Relaxed point defects in MgAl2SiC3 (P63mc)

Each is one defect in a periodic cell, named by the atoms that it adds and removes. Nearby atoms may have rearranged, and its site needn't be the most stable one. Unless it was free, the lattice is the bulk crystal's, which may come from another functional.

One interstitial Si atom (Al36C54Mg18Si19, charge +3, atomic moments summing to 0.3 μB), loosely relaxed in r2SCAN:
127
Lattice="9.8442 0 0 4.9221 8.5253 0 0 0 16.5579" pbc="T T T"
Mg 14.318 8.264 0.001
Mg 4.957 2.862 0.074
Mg 8.172 2.867 0.071
Mg 6.568 5.642 0.072
Mg 6.563 0.054 0.183
Mg 3.329 5.654 0.181
Mg 9.797 5.654 0.181
Si 1.64 0.946 0.449
C 3.129 1.804 1.368
C 9.995 1.798 1.363
C 6.557 7.756 1.361
C 8.205 4.735 1.648
C 6.561 1.887 1.667
C 4.914 4.737 1.664
C 11.482 4.734 1.663
C 9.841 7.575 1.663
C 13.126 7.576 1.671
Al 4.84 0.974 2.174
Al 8.288 0.973 2.175
Al 3.263 3.704 2.175
Al 9.866 3.708 2.176
Al 6.564 3.791 2.151
Al 11.486 6.631 2.176
Al 4.987 6.692 2.175
Al 8.144 6.69 2.174
Al 1.642 0.95 2.606
Al 6.562 1.896 3.935
Al 4.923 4.739 3.939
Al 8.202 4.738 3.954
Al 11.485 4.741 3.971
Al 9.848 7.578 3.968
Al 13.122 7.578 3.967
C 4.922 0.95 4.252
C 8.211 0.953 4.257
C 3.282 3.793 4.254
C 6.565 3.793 4.266
C 9.849 3.791 4.256
C 4.929 6.642 4.259
C 8.203 6.641 4.254
C 11.488 6.635 4.262
C 1.647 0.959 4.448
Al 3.313 1.915 4.544
Al 9.819 1.913 4.551
Al 6.564 7.557 4.55
Si 5.013 0.909 6.149
Si 6.551 3.788 6.123
Si 11.49 6.641 6.127
Si 8.107 0.903 6.155
Si 3.286 3.894 6.15
Si 9.843 3.889 6.155
Si 4.832 6.586 6.158
Si 8.286 6.594 6.156
Si 1.647 0.961 6.315
C 3.308 1.907 6.704
C 9.815 1.908 6.702
C 8.213 4.742 6.748
C 6.564 7.546 6.699
C 6.55 1.875 6.754
C 4.901 4.735 6.751
C 11.478 4.756 6.758
C 9.858 7.564 6.758
C 13.099 7.565 6.758
Mg 4.939 2.845 8.384
Mg 8.18 2.843 8.383
Mg 11.484 2.894 8.422
Mg 6.558 5.655 8.385
Mg 9.855 5.685 8.433
Mg 13.114 5.686 8.435
Mg 8.254 8.491 8.421
Mg 11.485 8.508 8.436
Mg 14.709 8.489 8.418
C 1.642 0.945 9.894
C 4.923 0.945 9.892
C 8.205 0.947 9.893
C 3.283 3.786 9.892
C 6.564 3.786 9.887
C 9.844 3.786 9.892
C 4.924 6.628 9.892
C 8.203 6.629 9.892
C 11.487 6.628 9.907
Al 3.286 1.893 10.388
Al 6.56 1.895 10.405
Al 9.835 1.893 10.387
Al 4.926 4.727 10.404
Al 8.195 4.727 10.401
Al 11.482 4.725 10.41
Al 6.56 7.564 10.386
Al 9.837 7.575 10.411
Al 13.129 7.576 10.413
Al 1.64 0.943 12.167
Al 4.919 0.946 12.216
Al 8.206 0.948 12.216
Al 3.281 3.782 12.214
Al 6.562 3.786 12.23
Al 9.842 3.783 12.21
Al 4.926 6.628 12.215
Al 8.199 6.627 12.211
Al 11.485 6.628 12.157
C 3.268 1.882 12.543
C 6.559 1.887 12.518
C 9.851 1.884 12.543
C 4.916 4.731 12.517
C 8.201 4.731 12.517
C 11.481 4.735 12.489
C 6.561 7.583 12.543
C 9.844 7.569 12.489
C 13.12 7.57 12.49
Si 11.487 4.786 14.319
Si 9.887 7.551 14.319
Si 13.088 7.552 14.32
Si 3.318 1.911 14.388
Si 6.565 1.883 14.371
Si 9.81 1.913 14.389
Si 4.912 4.741 14.37
Si 8.215 4.739 14.369
Si 6.566 7.537 14.389
C 4.948 0.935 15.009
C 8.19 0.937 15.009
C 3.283 3.814 15.009
C 6.567 3.792 15.019
C 9.853 3.817 15.009
C 4.909 6.622 15.008
C 8.232 6.62 15.009
C 11.492 6.636 14.98
C 1.646 0.948 15.106
Mg 11.485 3.362 16.553
Mg 8.656 8.263 16.551

C in place of one Mg atom (Al36C55Mg17Si18, charge +2), loosely relaxed in r2SCAN:
126
Lattice="9.8442 0 0 4.9221 8.5253 0 0 0 16.5579" pbc="T T T"
Mg 6.498 0.101 0.003
Mg 4.912 2.847 0.038
Mg 9.921 5.65 0.078
Mg 6.564 5.747 0.098
Mg 8.151 8.501 0.097
C 9.205 0.369 1.272
C 6.464 1.948 1.42
C 9.707 1.608 1.472
C 13.297 7.842 1.464
C 3.213 1.891 1.632
C 8.221 4.646 1.648
C 11.49 4.729 1.626
C 4.887 4.783 1.626
C 9.931 7.601 1.64
C 6.692 7.492 1.726
Al 4.919 0.993 2.143
Al 9.855 3.725 2.145
Al 3.28 3.788 2.123
Al 6.519 3.769 2.142
Al 8.321 6.566 2.142
Al 11.55 6.657 2.146
Al 1.655 0.84 2.158
Al 5.02 6.659 2.158
Al 7.833 1.165 2.439
Al 3.246 1.899 3.949
Al 8.21 4.696 3.928
Al 11.487 4.731 3.942
Al 6.653 7.518 3.934
Al 9.88 7.587 3.936
Al 4.894 4.755 3.958
C 1.637 0.902 4.239
C 9.859 3.746 4.212
C 11.532 6.639 4.212
C 4.957 6.654 4.24
C 4.88 0.946 4.266
C 8.142 0.986 4.315
C 3.278 3.788 4.251
C 6.544 3.828 4.265
C 8.288 6.582 4.271
Al 9.848 1.852 4.422
Al 13.161 7.592 4.423
Al 6.463 1.949 4.503
Si 1.694 0.885 6.131
Si 3.276 3.785 6.113
Si 9.843 3.825 6.123
Si 4.99 6.601 6.132
Si 8.243 6.603 6.124
Si 11.455 6.601 6.123
Si 4.833 0.901 6.155
Si 8.172 0.96 6.234
Si 6.553 3.882 6.152
C 9.847 1.879 6.626
C 13.125 7.565 6.624
C 3.255 1.875 6.748
C 6.511 1.911 6.656
C 4.913 4.746 6.74
C 8.212 4.726 6.749
C 11.463 4.734 6.708
C 6.593 7.543 6.737
C 9.852 7.553 6.75
Mg 1.646 2.816 8.463
Mg 4.926 2.842 8.481
Mg 8.212 2.885 8.467
Mg 3.304 5.689 8.463
Mg 6.57 5.717 8.481
Mg 9.846 5.683 8.45
Mg 4.95 8.507 8.457
Mg 8.177 8.501 8.483
Mg 11.455 8.492 8.472
C 8.21 0.945 9.704
C 4.92 6.643 9.838
C 1.632 0.943 9.875
C 4.931 0.94 9.905
C 3.288 3.789 9.897
C 6.574 3.79 9.903
C 9.848 3.776 9.908
C 8.195 6.639 9.922
C 11.501 6.636 9.917
Al 9.801 1.844 10.447
Al 3.265 1.88 10.43
Al 6.622 1.856 10.426
Al 8.213 4.742 10.432
Al 11.486 4.73 10.422
Al 4.924 4.768 10.433
Al 9.841 7.564 10.435
Al 13.154 7.632 10.449
Al 6.527 7.582 10.466
Al 4.928 0.942 12.194
Al 3.287 3.786 12.207
Al 6.57 3.787 12.191
Al 9.851 3.78 12.236
Al 11.493 6.629 12.224
Al 1.646 0.953 12.329
Al 8.201 6.633 12.252
Al 4.92 6.624 12.403
C 3.297 1.896 12.495
C 6.547 1.901 12.484
C 9.846 1.894 12.539
C 4.925 4.715 12.495
C 8.207 4.731 12.529
C 11.489 4.731 12.531
C 9.847 7.572 12.531
C 13.118 7.572 12.538
Al 8.197 0.952 12.61
C 6.563 7.578 12.552
Si 3.306 1.88 14.345
Si 6.525 1.921 14.34
Si 4.95 4.716 14.347
Si 9.87 1.885 14.435
Si 8.206 4.744 14.382
Si 11.495 4.734 14.38
Si 6.548 7.598 14.436
Si 9.841 7.577 14.385
Si 13.142 7.563 14.435
C 8.161 0.982 14.873
C 4.931 6.575 14.942
C 1.699 0.983 14.966
C 4.925 0.959 14.995
C 3.31 3.779 15.006
C 6.565 3.796 14.99
C 9.863 3.786 15.043
C 8.216 6.633 15.038
C 11.502 6.629 15.048
Mg 1.754 2.789 16.536
Mg 3.381 5.61 16.534
Mg 8.084 2.852 16.555

C in place of one Mg atom (Al36C55Mg17Si18, charge -2, atomic moments summing to 1 μB), loosely relaxed in r2SCAN:
126
Lattice="9.8442 0 0 4.9221 8.5253 0 0 0 16.5579" pbc="T T T"
Mg 6.476 0.105 0.041
Mg 4.931 2.829 0.127
Mg 8.266 2.811 0.119
Mg 11.423 2.785 0.146
Mg 6.587 5.737 0.12
Mg 9.886 5.702 0.086
Mg 3.231 0.02 0.159
C 13.087 7.37 0.666
C 6.566 1.92 1.465
C 11.502 4.756 1.524
C 4.911 4.753 1.65
C 9.891 7.598 1.635
C 3.272 1.886 1.669
C 8.216 4.75 1.664
C 6.627 7.547 1.701
C 9.84 2.003 1.75
Al 4.936 6.704 2.023
C 13.124 7.741 2.023
Al 1.557 0.914 2.062
Al 6.577 3.764 2.142
Al 11.512 6.607 2.141
Al 4.989 0.983 2.164
Al 8.185 1.132 2.224
Al 3.242 3.811 2.158
Al 9.894 3.876 2.182
Al 8.262 6.638 2.156
Al 3.258 1.883 3.885
Al 9.885 1.945 3.933
Al 4.919 4.787 3.895
Al 6.579 7.58 3.898
Al 8.205 4.76 3.957
Al 9.869 7.595 3.979
Al 13.157 7.631 4.016
Al 11.509 4.765 4.216
C 1.644 0.95 4.281
C 4.918 0.968 4.268
C 8.232 1.022 4.313
Al 6.558 1.93 4.333
C 3.308 3.787 4.259
C 6.558 3.837 4.262
C 9.853 3.837 4.296
C 4.948 6.654 4.291
C 8.232 6.652 4.28
C 11.506 6.665 4.294
Si 4.88 0.95 6.149
Si 1.649 0.951 6.132
Si 3.321 3.777 6.134
Si 9.838 3.8 6.146
Si 6.554 3.862 6.14
Si 4.945 6.649 6.129
Si 8.208 6.66 6.131
Si 11.499 6.677 6.146
Si 8.254 0.97 6.156
C 6.549 1.925 6.674
C 11.499 4.742 6.705
C 13.136 7.604 6.737
C 3.28 1.901 6.778
C 9.862 1.919 6.79
C 4.925 4.744 6.772
C 8.2 4.759 6.777
C 6.579 7.589 6.786
C 9.839 7.599 6.766
Mg 8.231 2.833 8.42
Mg 6.556 5.72 8.416
Mg 9.868 5.713 8.402
Mg 13.148 5.725 8.421
Mg 4.91 8.503 8.436
Mg 11.531 8.496 8.432
Mg 11.473 2.83 8.459
Mg 4.941 2.864 8.461
Mg 8.199 8.502 8.473
C 8.215 0.928 9.778
C 4.921 6.645 9.788
C 11.512 6.637 9.772
C 1.644 0.943 9.942
C 4.947 0.942 9.925
C 3.292 3.802 9.926
C 6.577 3.788 9.917
C 9.863 3.781 9.938
C 8.213 6.644 9.945
Al 9.798 1.842 10.447
Al 3.289 1.89 10.418
Al 6.632 1.853 10.429
Al 8.217 4.74 10.395
Al 4.929 4.806 10.429
Al 11.493 4.803 10.431
Al 9.917 7.541 10.439
Al 6.505 7.554 10.456
Al 13.134 7.57 10.486
Al 4.931 0.95 12.174
Al 1.663 0.953 12.228
Al 3.294 3.784 12.168
Al 6.578 3.785 12.163
Al 9.851 3.776 12.185
Al 8.209 6.633 12.186
C 3.304 1.899 12.509
C 6.554 1.9 12.498
C 9.864 1.89 12.537
C 4.933 4.705 12.485
C 8.213 4.733 12.523
C 11.491 4.706 12.512
C 6.587 7.587 12.54
C 9.834 7.586 12.512
Al 8.21 0.938 12.586
Al 4.937 6.623 12.586
Al 11.496 6.627 12.608
C 13.135 7.567 12.565
Si 4.97 4.688 14.343
Si 3.296 1.89 14.366
Si 6.552 1.928 14.359
Si 9.888 1.879 14.425
Si 8.21 4.73 14.378
Si 11.471 4.672 14.368
Si 6.589 7.606 14.428
Si 9.804 7.589 14.376
Si 13.17 7.581 14.571
C 4.992 6.558 14.836
C 11.44 6.593 14.844
C 8.189 1.008 14.86
C 1.711 0.98 14.994
C 4.932 0.956 15.007
C 3.316 3.769 14.995
C 6.578 3.791 14.986
C 9.858 3.774 15.028
C 8.221 6.637 15.033
Mg 3.285 5.413 16.541

C in place of one Mg atom (Al36C55Mg17Si18, charge -4), loosely relaxed in r2SCAN:
126
Lattice="9.8442 0 0 4.9221 8.5253 0 0 0 16.5579" pbc="T T T"
Mg 9.852 5.689 0.048
Mg 4.927 2.814 0.142
Mg 7.912 3.021 0.115
Mg 1.952 3.056 0.11
Mg 8.171 8.476 0.089
Mg 11.525 8.491 0.082
Mg 6.53 5.779 0.178
Mg 13.157 5.801 0.174
C 9.872 2.318 0.515
C 9.839 7.57 1.448
C 3.283 1.908 1.641
C 6.538 1.9 1.576
C 4.924 4.784 1.649
C 8.185 4.732 1.694
C 11.491 4.743 1.677
C 6.649 7.535 1.705
C 13.031 7.533 1.723
C 9.808 1.754 1.947
Al 9.845 3.702 1.93
Al 1.635 0.893 2.085
Al 4.936 0.884 2.142
Al 8.149 0.893 2.134
Al 4.922 6.752 2.079
Al 3.312 3.826 2.182
Al 6.532 3.787 2.192
Al 8.295 6.641 2.172
Al 11.388 6.645 2.175
Al 3.26 1.892 3.927
Al 9.84 1.888 3.897
Al 8.241 4.698 3.882
Al 11.444 4.7 3.903
Al 4.921 4.785 3.949
Al 13.101 7.549 3.911
Al 6.587 7.563 3.911
Al 6.564 1.892 4.088
C 4.91 0.947 4.244
C 3.288 3.8 4.248
C 1.659 0.927 4.278
C 8.187 0.918 4.281
C 6.56 3.806 4.254
C 9.845 3.777 4.313
C 8.212 6.594 4.276
C 11.474 6.596 4.279
C 4.926 6.661 4.263
Al 9.839 7.565 4.342
Si 1.63 0.932 6.105
Si 8.216 0.917 6.111
Si 4.897 0.999 6.128
Si 3.287 3.792 6.118
Si 6.547 3.808 6.126
Si 9.841 3.756 6.124
Si 4.92 6.624 6.12
Si 8.142 6.571 6.13
Si 11.538 6.566 6.131
C 3.286 1.902 6.736
C 6.531 1.9 6.693
C 9.834 1.857 6.718
C 4.911 4.727 6.734
C 9.832 7.566 6.671
C 8.163 4.718 6.768
C 11.506 4.715 6.766
C 6.552 7.536 6.751
C 13.121 7.53 6.753
Mg 0.008 0.007 8.379
Mg 1.625 2.808 8.377
Mg 8.231 2.812 8.378
Mg 9.84 5.609 8.38
Mg 8.153 8.507 8.378
Mg 11.532 8.506 8.38
Mg 4.918 2.787 8.493
Mg 6.591 5.681 8.495
Mg 13.107 5.682 8.49
C 1.645 0.922 9.64
C 8.208 0.923 9.634
C 9.85 3.767 9.641
C 4.928 0.931 9.936
C 3.272 3.753 9.947
C 6.584 3.752 9.94
C 4.928 6.62 9.943
C 8.197 6.606 9.927
C 11.502 6.608 9.936
Al 3.178 1.806 10.43
Al 6.67 1.806 10.428
Al 9.845 1.868 10.372
Al 8.303 4.649 10.431
Al 4.925 4.708 10.43
Al 11.391 4.653 10.428
Al 9.844 7.548 10.383
Al 6.55 7.668 10.442
Al 13.141 7.67 10.439
Al 4.925 0.927 12.158
Al 3.278 3.75 12.157
Al 6.575 3.749 12.161
Al 4.925 6.595 12.202
Al 8.194 6.604 12.17
Al 11.501 6.605 12.163
C 9.843 1.861 12.276
C 3.274 1.856 12.506
C 6.569 1.855 12.507
C 4.923 4.682 12.514
C 8.201 4.707 12.5
C 11.491 4.708 12.501
C 6.557 7.547 12.524
C 9.844 7.547 12.514
C 13.131 7.548 12.523
Al 1.551 0.964 12.722
Al 8.297 0.963 12.726
Al 9.85 3.659 12.709
Si 3.321 1.856 14.364
Si 6.532 1.86 14.368
Si 4.929 4.703 14.371
Si 8.191 4.747 14.362
Si 11.511 4.751 14.359
Si 6.548 7.511 14.408
Si 13.149 7.511 14.407
Si 9.848 7.559 14.363
C 9.856 3.843 14.806
C 1.714 0.878 14.87
C 8.147 0.878 14.883
C 4.928 0.936 14.995
C 3.31 3.763 15.02
C 6.56 3.768 15.014
C 4.932 6.536 14.987
C 8.203 6.602 15.007
C 11.509 6.601 15.012
Si 9.855 1.809 15.37

C in place of one Mg atom (Al36C55Mg17Si18, charge +1, atomic moments summing to 0.5 μB), loosely relaxed in r2SCAN:
126
Lattice="9.8442 0 0 4.9221 8.5253 0 0 0 16.5579" pbc="T T T"
Mg 6.525 0.097 0.031
Mg 1.723 2.771 0.005
Mg 8.1 2.83 0.025
Mg 3.378 5.647 0.002
Mg 4.917 2.842 0.062
Mg 9.929 5.641 0.119
Mg 6.575 5.735 0.118
Mg 8.167 8.494 0.119
C 9.279 0.326 1.117
C 6.487 1.935 1.442
C 9.693 1.631 1.515
C 13.264 7.845 1.499
C 3.226 1.888 1.643
C 8.225 4.653 1.649
C 4.897 4.779 1.633
C 9.924 7.596 1.641
C 11.48 4.736 1.653
C 6.693 7.493 1.737
Al 1.628 0.857 2.127
Al 4.936 0.988 2.146
Al 9.835 3.668 2.143
Al 3.281 3.79 2.112
Al 6.532 3.758 2.145
Al 8.321 6.566 2.147
Al 4.99 6.683 2.126
Al 11.585 6.707 2.146
Al 7.915 1.114 2.406
Al 3.242 1.901 3.917
Al 8.213 4.7 3.928
Al 11.48 4.736 3.888
Al 4.894 4.763 3.931
Al 6.644 7.525 3.907
Al 9.875 7.584 3.935
C 1.637 0.906 4.239
C 9.861 3.758 4.228
C 11.519 6.632 4.231
C 4.951 6.658 4.238
C 4.877 0.946 4.267
C 8.141 0.986 4.326
C 3.274 3.793 4.251
C 6.543 3.832 4.264
C 8.277 6.587 4.276
Al 9.841 1.856 4.372
Al 13.15 7.596 4.382
Al 6.472 1.945 4.463
Si 1.684 0.892 6.124
Si 4.839 0.91 6.15
Si 3.273 3.789 6.109
Si 9.849 3.822 6.121
Si 6.547 3.88 6.146
Si 4.983 6.607 6.124
Si 8.229 6.607 6.125
Si 11.456 6.6 6.123
Si 8.174 0.958 6.221
C 9.845 1.88 6.641
C 13.125 7.564 6.639
C 6.512 1.916 6.661
C 4.912 4.748 6.746
C 11.466 4.734 6.734
C 6.584 7.551 6.749
C 3.254 1.874 6.752
C 8.21 4.726 6.756
C 9.844 7.556 6.755
Mg 1.645 2.823 8.448
Mg 9.845 5.682 8.44
Mg 4.947 8.508 8.448
Mg 4.924 2.844 8.467
Mg 8.211 2.882 8.455
Mg 3.297 5.688 8.45
Mg 6.567 5.714 8.468
Mg 8.177 8.502 8.472
Mg 11.456 8.492 8.458
C 8.206 0.945 9.708
C 4.918 6.642 9.841
C 1.631 0.945 9.893
C 4.931 0.941 9.909
C 3.288 3.789 9.901
C 6.571 3.79 9.909
C 9.848 3.777 9.912
C 8.195 6.637 9.919
C 11.499 6.637 9.922
Al 9.795 1.847 10.444
Al 3.269 1.883 10.431
Al 6.62 1.857 10.426
Al 8.212 4.743 10.432
Al 11.486 4.731 10.423
Al 4.921 4.768 10.434
Al 9.839 7.564 10.435
Al 6.529 7.576 10.463
Al 13.153 7.631 10.45
Al 4.926 0.942 12.198
Al 3.286 3.785 12.212
Al 6.568 3.787 12.192
Al 9.849 3.781 12.24
Al 11.492 6.629 12.226
Al 1.645 0.953 12.307
Al 8.201 6.633 12.266
Al 4.92 6.624 12.408
C 3.295 1.895 12.501
C 6.545 1.901 12.488
C 9.846 1.893 12.54
C 4.924 4.714 12.501
C 8.205 4.73 12.533
C 11.488 4.73 12.532
C 9.847 7.572 12.535
C 13.117 7.572 12.54
Al 8.196 0.952 12.611
C 6.562 7.579 12.552
Si 6.523 1.921 14.349
Si 3.298 1.879 14.356
Si 9.876 1.884 14.436
Si 4.945 4.719 14.357
Si 8.207 4.741 14.392
Si 11.494 4.732 14.387
Si 6.548 7.601 14.441
Si 9.844 7.576 14.394
Si 13.142 7.564 14.439
C 8.162 0.984 14.868
C 4.931 6.579 14.941
C 1.697 0.98 14.975
C 4.925 0.959 15
C 3.308 3.78 15.01
C 6.564 3.795 14.996
C 9.862 3.79 15.039
C 8.216 6.634 15.035
C 11.499 6.627 15.045

C in place of one Mg atom (Al36C55Mg17Si18, charge -1, atomic moments summing to 0.5 μB), loosely relaxed in r2SCAN:
126
Lattice="9.8442 0 0 4.9221 8.5253 0 0 0 16.5579" pbc="T T T"
Mg 6.468 0.115 0.015
Mg 3.242 0.019 0.143
Mg 4.923 2.831 0.127
Mg 8.268 2.815 0.115
Mg 11.437 2.794 0.121
Mg 6.595 5.738 0.127
Mg 9.881 5.696 0.066
C 13.058 7.365 0.782
C 6.559 1.922 1.446
C 11.509 4.76 1.447
C 9.897 7.601 1.603
C 3.269 1.887 1.673
C 4.911 4.739 1.656
C 8.224 4.749 1.684
C 6.626 7.543 1.713
C 9.83 1.992 1.765
Al 1.558 0.912 2.049
Al 6.576 3.758 2.145
Al 4.982 6.644 2.104
C 13.164 7.748 2.053
Al 4.994 0.977 2.163
Al 3.228 3.824 2.156
Al 9.921 3.88 2.177
Al 8.277 6.65 2.159
Al 11.436 6.551 2.193
Al 8.148 1.178 2.255
Al 3.26 1.885 3.864
Al 9.904 1.953 3.924
Al 4.929 4.761 3.927
Al 8.215 4.759 3.924
Al 6.609 7.592 3.911
Al 9.873 7.612 4.057
Al 13.205 7.649 4.104
C 1.654 0.955 4.292
C 4.924 0.984 4.267
C 8.247 1.038 4.321
C 3.312 3.783 4.262
C 6.576 3.836 4.271
C 9.862 3.844 4.294
C 4.983 6.642 4.293
C 8.248 6.647 4.283
C 11.54 6.677 4.253
Al 6.564 1.936 4.379
Al 11.521 4.759 4.356
Si 1.66 0.959 6.136
Si 4.884 0.965 6.149
Si 3.347 3.764 6.138
Si 9.828 3.8 6.146
Si 6.571 3.871 6.147
Si 4.975 6.643 6.137
Si 8.217 6.649 6.131
Si 11.52 6.702 6.143
Si 8.271 0.988 6.167
C 11.514 4.764 6.648
C 6.562 1.929 6.67
C 9.86 7.602 6.725
C 13.155 7.609 6.706
C 3.291 1.901 6.791
C 9.87 1.929 6.798
C 4.937 4.746 6.77
C 8.209 4.76 6.787
C 6.596 7.589 6.787
Mg 8.231 2.843 8.436
Mg 3.306 5.714 8.424
Mg 6.566 5.715 8.432
Mg 9.852 5.708 8.407
Mg 4.916 8.508 8.442
Mg 11.514 8.509 8.435
Mg 1.624 2.813 8.466
Mg 4.935 2.859 8.466
Mg 8.183 8.509 8.477
C 8.208 0.928 9.781
C 4.916 6.642 9.801
C 11.499 6.632 9.759
C 1.637 0.941 9.934
C 4.939 0.939 9.914
C 3.284 3.799 9.912
C 6.572 3.787 9.913
C 9.857 3.78 9.927
C 8.206 6.641 9.936
Al 9.797 1.845 10.447
Al 3.282 1.888 10.42
Al 6.618 1.856 10.425
Al 8.214 4.738 10.403
Al 4.922 4.792 10.425
Al 11.486 4.795 10.425
Al 9.903 7.541 10.433
Al 6.507 7.557 10.453
Al 13.118 7.568 10.464
Al 4.923 0.947 12.178
Al 1.654 0.95 12.232
Al 3.286 3.782 12.174
Al 6.571 3.786 12.166
Al 9.844 3.773 12.193
Al 8.199 6.631 12.194
Al 8.2 0.942 12.536
C 3.295 1.896 12.501
C 6.545 1.9 12.493
C 9.854 1.886 12.533
C 4.926 4.706 12.482
C 8.207 4.732 12.518
C 11.483 4.704 12.507
Al 4.929 6.621 12.518
C 6.574 7.583 12.54
C 9.825 7.583 12.508
C 13.121 7.564 12.531
Al 11.479 6.62 12.575
Si 4.956 4.692 14.337
Si 3.288 1.884 14.359
Si 6.543 1.927 14.353
Si 9.872 1.868 14.421
Si 8.198 4.723 14.374
Si 11.469 4.675 14.365
Si 6.569 7.605 14.427
Si 9.793 7.589 14.371
Si 13.151 7.574 14.467
C 11.443 6.604 14.844
C 8.173 0.976 14.862
C 4.954 6.569 14.858
C 1.696 0.98 14.987
C 4.924 0.956 14.998
C 3.309 3.763 14.984
C 6.567 3.793 14.982
C 9.847 3.771 15.018
C 8.208 6.63 15.032
Mg 3.317 5.433 16.514

C in place of one Mg atom (Al36C55Mg17Si18, charge -3, atomic moments summing to 0.5 μB), loosely relaxed in r2SCAN:
126
Lattice="9.8442 0 0 4.9221 8.5253 0 0 0 16.5579" pbc="T T T"
Mg 4.915 2.809 0.134
Mg 8.249 2.806 0.106
Mg 11.395 2.76 0.148
Mg 3.263 5.272 0.078
Mg 6.608 5.71 0.088
Mg 9.88 5.68 0.075
Mg 3.204 0.013 0.155
Mg 6.38 0.083 0.164
C 13.211 7.331 0.528
C 6.525 1.914 1.456
C 11.475 4.726 1.492
C 9.858 7.58 1.647
C 3.234 1.859 1.678
C 9.8 1.977 1.745
C 4.873 4.708 1.673
C 8.196 4.732 1.651
C 6.579 7.518 1.684
Al 4.852 6.682 1.903
C 13.025 7.713 1.929
Al 1.523 0.889 2.061
Al 6.555 3.746 2.141
Al 8.226 6.619 2.149
Al 4.952 0.979 2.19
Al 8.131 1.095 2.204
Al 3.192 3.776 2.197
Al 9.878 3.858 2.184
Al 11.46 6.547 2.198
Al 3.224 1.856 3.893
Al 9.85 1.918 3.916
Al 4.898 4.778 3.858
Al 6.532 7.543 3.866
Al 13.154 7.589 3.934
Al 8.182 4.744 3.959
Al 9.84 7.581 3.986
C 1.612 0.92 4.263
C 4.892 0.956 4.259
C 8.206 0.981 4.287
Al 6.541 1.911 4.347
C 3.289 3.764 4.257
C 6.537 3.819 4.253
C 9.826 3.813 4.284
Al 11.487 4.738 4.344
C 4.924 6.626 4.304
C 8.201 6.637 4.263
C 11.487 6.648 4.277
Si 1.636 0.936 6.116
Si 4.859 0.942 6.14
Si 8.242 0.936 6.133
Si 3.325 3.747 6.131
Si 6.528 3.849 6.129
Si 9.814 3.769 6.137
Si 4.925 6.637 6.124
Si 8.184 6.66 6.116
Si 11.494 6.692 6.132
C 6.531 1.91 6.636
C 11.487 4.727 6.639
C 9.818 7.594 6.728
C 13.12 7.592 6.716
C 3.264 1.883 6.762
C 9.851 1.902 6.758
C 4.908 4.713 6.767
C 8.183 4.745 6.764
C 6.574 7.587 6.769
Mg 0.013 0 8.4
Mg 6.61 -0.001 8.396
Mg 8.236 2.839 8.408
Mg 3.324 5.728 8.391
Mg 6.564 5.729 8.402
Mg 9.872 5.729 8.39
Mg 11.475 2.839 8.493
Mg 4.969 2.895 8.507
Mg 8.208 8.504 8.502
C 8.229 0.967 9.641
C 11.511 6.642 9.635
C 4.955 6.653 9.658
C 4.973 0.955 9.939
C 3.31 3.828 9.94
C 6.589 3.803 9.932
C 9.885 3.798 9.943
C 1.657 0.959 9.957
C 8.234 6.663 9.956
Al 6.689 1.848 10.436
Al 9.775 1.841 10.448
Al 3.312 1.91 10.434
Al 8.234 4.754 10.4
Al 4.947 4.871 10.438
Al 11.511 4.865 10.429
Al 9.975 7.535 10.439
Al 13.151 7.592 10.383
Al 6.49 7.548 10.453
Al 1.678 0.97 12.199
Al 4.968 0.961 12.173
Al 3.317 3.82 12.17
Al 6.591 3.801 12.164
Al 9.884 3.798 12.175
Al 8.237 6.66 12.174
C 13.158 7.596 12.293
C 3.329 1.919 12.512
C 6.598 1.91 12.517
C 9.875 1.906 12.532
C 4.957 4.757 12.502
C 8.236 4.753 12.519
C 11.515 4.759 12.527
C 6.6 7.601 12.534
C 9.881 7.591 12.528
Al 8.24 0.869 12.724
Al 4.881 6.704 12.704
Al 11.61 6.704 12.736
Si 3.325 1.908 14.365
Si 6.583 1.947 14.379
Si 9.918 1.919 14.409
Si 4.989 4.724 14.357
Si 8.236 4.748 14.366
Si 11.507 4.705 14.381
Si 6.63 7.636 14.411
Si 9.837 7.615 14.39
C 5.037 6.615 14.845
C 8.243 1.048 14.875
C 11.487 6.637 14.905
C 1.737 1.01 14.998
C 4.957 0.976 15.031
C 3.347 3.78 15.006
C 6.601 3.821 15.001
C 9.888 3.803 15.023
C 8.25 6.658 15.034
Si 13.278 7.646 15.309
